Relaxed surfaces of Ho3RuPt2 (P4/mmm)

Miller indices refer to the conventional cell with roughly a = 3.5 Å, c = 10.2 Å. A slab's termination, or an adsorbate's site, needn't be the most stable one. Unless it was free, the lattice is the bulk crystal's, which may come from another functional.

A (103) slab (9 Ho, 6 Pt and 3 Ru atoms), relaxed in RPBE:
18
Lattice="3.469 0 0 0 14.755 0 0 0 20.3561" pbc="T T F"
Ho 1.734 4.922 7.686
Ho 1.734 14.618 7.716
Pt 0 7.335 7.758
Ho 1.734 10.027 7.752
Pt 0 2.47 7.876
Ru 0 12.349 8.019
Ho 1.734 7.473 10.06
Ho 1.734 2.484 10.178
Pt 0 4.977 10.155
Ru 0 9.862 10.178
Pt 0 14.746 10.202
Ho 1.734 12.25 10.297
Ru 0 7.374 12.337
Pt 0 2.498 12.48
Ho 1.734 5.105 12.64
Ho 1.734 9.696 12.604
Pt 0 12.388 12.598
Ho 1.734 0.046 12.67

A (103) slab with N added as an adsorbate (18 Ho, 1 N, 12 Pt and 6 Ru atoms), relaxed in RPBE with the first 24 atoms held:
37
Lattice="6.9379 0 0 0 14.755 0 0 0 20.3561" pbc="T T F"
Ho 1.734 4.922 6.436
Ho 5.203 4.922 6.436
Pt 0 7.335 6.508
Pt 3.469 7.335 6.508
Ho 1.734 10.027 6.502
Ho 5.203 10.027 6.502
Ho 1.734 14.618 6.466
Ho 5.203 14.618 6.466
Pt 0 2.47 6.626
Pt 3.469 2.47 6.626
Ru 0 12.349 6.769
Ru 3.469 12.349 6.769
Ho 1.734 7.473 8.81
Ho 5.203 7.473 8.81
Ho 1.734 2.484 8.928
Ho 5.203 2.484 8.928
Pt 0 4.977 8.905
Pt 3.469 4.977 8.905
Ru 0 9.862 8.928
Ru 3.469 9.862 8.928
Ho 1.734 12.25 9.047
Ho 5.203 12.25 9.047
Pt 0 14.746 8.952
Pt 3.469 14.746 8.952
Pt 0.009 2.462 11.231
Pt 3.46 2.462 11.231
Ru 3.687 7.393 11.203
Ru 6.72 7.393 11.203
Ho 1.734 9.739 11.345
Ho 1.734 0.046 11.433
Ho 5.203 0.034 11.423
Ho 1.734 5.021 11.369
Ho 5.203 4.972 11.413
N 1.734 7.367 11.388
Ho 5.203 9.831 11.391
Pt 0.016 12.402 11.354
Pt 3.453 12.402 11.354

A (103) slab with N added as an adsorbate (18 Ho, 1 N, 12 Pt and 6 Ru atoms), relaxed in RPBE with the first 24 atoms held:
37
Lattice="6.9379 0 0 0 14.755 0 0 0 20.3561" pbc="T T F"
Ho 1.734 4.922 6.436
Ho 5.203 4.922 6.436
Pt 0 7.335 6.508
Pt 3.469 7.335 6.508
Ho 1.734 10.027 6.502
Ho 5.203 10.027 6.502
Ho 1.734 14.618 6.466
Ho 5.203 14.618 6.466
Pt 0 2.47 6.626
Pt 3.469 2.47 6.626
Ru 0 12.349 6.769
Ru 3.469 12.349 6.769
Ho 1.734 7.473 8.81
Ho 5.203 7.473 8.81
Ho 1.734 2.484 8.928
Ho 5.203 2.484 8.928
Pt 0 4.977 8.905
Pt 3.469 4.977 8.905
Ru 0 9.862 8.928
Ru 3.469 9.862 8.928
Ho 1.734 12.25 9.047
Ho 5.203 12.25 9.047
Pt 0 14.746 8.952
Pt 3.469 14.746 8.952
Pt 3.491 2.485 11.231
Pt 6.917 2.485 11.231
Ru 0.177 7.391 11.247
Ru 3.292 7.391 11.247
Ho 1.735 0.043 11.429
Ho 5.204 0.037 11.436
Ho 1.735 4.901 11.401
Ho 5.204 5.023 11.383
Ho 5.204 9.788 11.354
Ho 1.735 9.853 11.39
Pt 3.472 12.365 11.351
Pt 6.935 12.365 11.351
N 1.734 7.296 12.285
